Relaxed structures: I4/mmm TiAl3(112) on Fm-3m HfO2(110)

2 cells of TiAl3(112) on 3 of HfO2(110), with [11-1] along [001]; the film is strained by −0.3% and −1.0% in the plane and +0.2% along its normal. The learned potential PET-MAD placed the film on the substrate, for up to three pairs of terminations. DFT then relaxed up to 6 Å on each side of the interface, with the rest of the substrate held and the rest of the film rigid, and the same atoms of each slab alone.

The interface (36 Al, 33 Hf, 66 O and 12 Ti atoms), relaxed in r2SCAN+rVV10:
147
Lattice="0 5.0379 0 -10.6871 0 0 0 0 46.08" pbc="T T F"
O -8.905 3.824 7.048
O -5.343 3.824 7.048
O -1.781 3.824 7.048
O -8.905 1.212 7.051
O -5.343 1.212 7.051
O -1.781 1.212 7.051
Hf -7.124 5.034 7.306
Hf -3.561 5.034 7.306
Hf 0.001 5.034 7.306
Hf -8.904 2.517 8.703
Hf -5.342 2.517 8.703
Hf -1.779 2.517 8.703
O -10.686 1.262 8.875
O -7.124 1.262 8.875
O -3.561 1.262 8.875
O -10.685 3.763 8.874
O -7.123 3.763 8.874
O -3.56 3.763 8.874
Hf -7.126 0 10.727
Hf -3.563 0 10.727
Hf -0.001 0 10.727
O -8.905 1.262 10.655
O -5.343 1.262 10.655
O -1.78 1.262 10.655
O -8.905 3.783 10.655
O -5.343 3.783 10.655
O -1.781 3.783 10.655
O -7.125 1.26 12.441
O -3.562 1.26 12.441
O 0 1.26 12.441
Hf -8.906 2.519 12.441
Hf -5.343 2.519 12.441
Hf -1.781 2.519 12.441
O -7.125 3.779 12.441
O -3.562 3.779 12.441
O 0 3.779 12.441
Hf -7.125 0 14.222
Hf -3.562 0 14.222
Hf 0 0 14.222
O -8.906 1.26 14.222
O -5.343 1.26 14.222
O -1.781 1.26 14.222
O -8.906 3.779 14.222
O -5.343 3.779 14.222
O -1.781 3.779 14.222
O -7.125 1.26 16.003
O -3.562 1.26 16.003
O 0 1.26 16.003
Hf -8.906 2.519 16.003
Hf -5.343 2.519 16.003
Hf -1.781 2.519 16.003
O -7.125 3.779 16.003
O -3.562 3.779 16.003
O 0 3.779 16.003
Hf -7.125 0 17.784
Hf -3.562 0 17.784
Hf 0 0 17.784
O -8.906 1.26 17.784
O -5.343 1.26 17.784
O -1.781 1.26 17.784
O -8.906 3.779 17.784
O -5.343 3.779 17.784
O -1.781 3.779 17.784
O -7.125 1.26 19.566
O -3.562 1.26 19.566
O 0 1.26 19.566
Hf -8.906 2.519 19.566
Hf -5.343 2.519 19.566
Hf -1.781 2.519 19.566
O -7.125 3.779 19.566
O -3.562 3.779 19.566
O 0 3.779 19.566
O -5.349 1.071 21.198
O -8.996 3.688 21.33
O -1.673 3.777 21.311
Hf -10.659 5.007 21.33
Hf -3.6 0.027 21.365
O -8.817 1.181 21.389
O -1.876 1.26 21.375
Hf -7.076 5.012 21.38
O -5.357 3.63 21.505
O -0.021 1.325 22.954
O -6.955 1.397 23.139
O -3.73 1.41 23.136
Hf -8.874 2.403 23.094
Hf -1.789 2.54 23.055
O -3.292 3.962 23.203
O -7.426 3.926 23.269
Hf -5.34 2.655 23.369
O -10.626 3.797 23.401
O -5.297 4.161 24.628
O -8.941 1.121 24.733
O -1.804 1.419 24.715
Hf -0.184 0.236 24.848
Hf -3.516 0.182 24.936
Hf -7.062 0.19 24.969
O -5.325 1.538 25.302
O -1.811 4.079 25.405
O -8.056 3.786 26.015
Al -5.534 1.427 27.243
Al -9.531 3.895 27.302
Ti -1.55 3.889 27.36
Al -0.159 1.41 27.639
Al -2.796 1.421 27.703
Ti -6.955 3.86 27.685
Al -4.281 4.082 27.666
Al -8.115 1.328 27.823
Ti -4.219 2.448 29.826
Ti -9.521 2.486 29.821
Al -1.518 2.505 29.882
Al -8.229 4.962 29.942
Al -5.575 5.017 29.873
Al -2.87 4.977 29.899
Al -0.185 4.992 29.851
Al -6.873 2.47 29.954
Al -9.536 1.027 32.169
Ti -6.862 1.025 32.17
Al -4.193 1.027 32.169
Ti -1.518 1.025 32.17
Al -8.194 3.544 32.171
Al -5.524 3.546 32.172
Al -2.85 3.544 32.171
Al -0.18 3.546 32.172
Al -8.196 2.111 34.459
Al -5.522 2.109 34.458
Al -2.852 2.111 34.459
Al -0.179 2.109 34.458
Ti -9.533 4.628 34.457
Al -6.864 4.63 34.456
Ti -4.19 4.628 34.457
Al -1.521 4.63 34.456
Al -8.196 0.664 36.742
Al -5.523 0.665 36.74
Al -2.852 0.664 36.742
Al -0.18 0.665 36.74
Al -9.531 3.206 36.704
Al -4.188 3.206 36.704
Ti -6.858 3.175 36.767
Ti -1.514 3.175 36.767
Ti -9.531 1.766 38.959
Ti -4.187 1.766 38.959
Al -8.228 4.22 39.022
Al -5.489 4.222 39.018
Al -2.885 4.22 39.022
Al -0.145 4.222 39.018
Al -6.857 1.581 39.069
Al -1.513 1.581 39.069

The strained slab of I4/mmm TiAl3(112) alone (36 Al and 12 Ti atoms), relaxed in r2SCAN+rVV10:
48
Lattice="0 5.0379 0 -10.6871 0 0 0 0 25.6" pbc="T T F"
Al -9.498 4.029 6.958
Al -4.154 4.029 6.958
Al -8.118 1.4 7.068
Al -5.534 1.399 7.067
Al -2.775 1.4 7.068
Al -0.191 1.399 7.068
Ti -6.826 3.877 7.165
Ti -1.483 3.877 7.165
Ti -9.498 2.477 9.317
Ti -4.155 2.477 9.317
Al -6.826 2.444 9.399
Al -1.483 2.444 9.399
Al -8.163 4.986 9.359
Al -5.49 4.985 9.358
Al -2.82 4.986 9.359
Al -0.147 4.985 9.358
Al -9.502 1.036 11.656
Ti -6.827 1.034 11.657
Al -4.158 1.036 11.656
Ti -1.483 1.034 11.657
Al -8.159 3.553 11.658
Al -5.489 3.555 11.659
Al -2.816 3.553 11.658
Al -0.146 3.555 11.659
Al -8.161 2.119 13.945
Al -5.488 2.118 13.944
Al -2.818 2.119 13.945
Al -0.144 2.118 13.944
Ti -9.499 4.637 13.943
Al -6.83 4.639 13.942
Ti -4.155 4.637 13.943
Al -1.486 4.639 13.942
Al -8.161 0.673 16.229
Al -5.489 0.674 16.227
Al -2.818 0.673 16.229
Al -0.145 0.674 16.227
Al -9.497 3.215 16.19
Al -4.153 3.215 16.19
Ti -6.824 3.184 16.254
Ti -1.48 3.184 16.254
Ti -9.496 1.775 18.446
Ti -4.153 1.775 18.446
Al -8.194 4.229 18.508
Al -5.454 4.231 18.505
Al -2.85 4.229 18.508
Al -0.111 4.231 18.505
Al -6.822 1.59 18.555
Al -1.479 1.59 18.555
